Relaxed point defects in Ag8Ir8O27 (P-4m2)

Each is one defect in a periodic cell, named by the atoms that it adds and removes. Nearby atoms may have rearranged, and its site needn't be the most stable one. Unless it was free, the lattice is the bulk crystal's, which may come from another functional.

One O vacancy (Ag16Ir16O53), relaxed in r2SCAN:
85
Lattice="7.1234 7.1234 0 -7.1234 7.1234 0 0 0 10.0894" pbc="T T T"
O -2.119 5.013 0.001
O 2.119 5.013 0.001
O -5.004 9.234 0.001
O 5.004 9.234 0.001
O 0 3.562 0.502
O 0 10.685 0.489
Ir -1.766 3.562 1.246
Ir 1.766 3.562 1.246
Ir -1.785 10.685 1.238
Ir 1.785 10.685 1.238
Ag -5.325 7.128 1.268
Ag -1.799 7.119 1.268
Ag 1.799 7.119 1.268
Ag 5.325 7.128 1.268
O -3.557 3.562 1.943
O 3.557 3.562 1.943
O -1.413 2.166 2.526
O 1.413 2.166 2.526
O -1.413 4.957 2.526
O 1.413 4.957 2.526
O -1.419 9.269 2.502
O 1.419 9.269 2.502
O -1.419 12.101 2.502
O 1.419 12.101 2.502
O -3.562 7.123 2.71
O 3.562 7.123 2.71
O 0 0.013 2.971
O 0 7.11 2.971
Ir 0 1.787 3.782
Ag -3.607 5.346 3.799
Ir 0 5.337 3.782
Ag 3.607 5.346 3.799
Ag -3.516 8.9 3.799
Ir 0 8.886 3.755
Ag 3.516 8.9 3.799
Ir 0 12.484 3.755
O 0 10.685 4.449
O 0 3.562 4.589
O -3.414 10.685 4.926
O 3.414 10.685 4.926
O -1.417 1.424 5.045
O 1.417 1.424 5.045
O -1.417 5.7 5.045
O 1.417 5.7 5.045
O -5.73 5.758 5.023
O 5.73 5.758 5.023
O -1.393 8.488 5.023
O 1.393 8.488 5.023
O -3.562 7.123 5.613
O 3.562 7.123 5.613
Ag -1.73 10.685 6.215
Ag 1.73 10.685 6.215
Ag -1.833 3.562 6.262
Ag 1.833 3.562 6.262
Ir -5.348 7.138 6.321
Ir -1.775 7.108 6.321
Ir 1.775 7.108 6.321
Ir 5.348 7.138 6.321
O 0 7.128 7.106
O 0 14.242 7.106
O 0 10.685 7.394
O -4.97 5.728 7.573
O -2.111 5.668 7.563
O 2.111 5.668 7.563
O 4.97 5.728 7.573
O -2.154 8.519 7.573
O 2.154 8.519 7.573
O -5.013 8.579 7.563
O 5.013 8.579 7.563
O -3.543 3.562 8.079
O 3.543 3.562 8.079
Ir -3.549 5.339 8.816
Ir 3.549 5.339 8.816
Ir -3.574 8.907 8.816
Ag 0 8.92 8.815
Ir 3.574 8.907 8.816
Ag 0 12.45 8.815
Ag 0 1.096 9.314
Ag 0 6.027 9.314
O -3.562 7.123 9.562
O 3.562 7.123 9.562
O -2.121 9.257 10.061
O 2.121 9.257 10.061
O -2.121 12.113 10.061
O 2.121 12.113 10.061
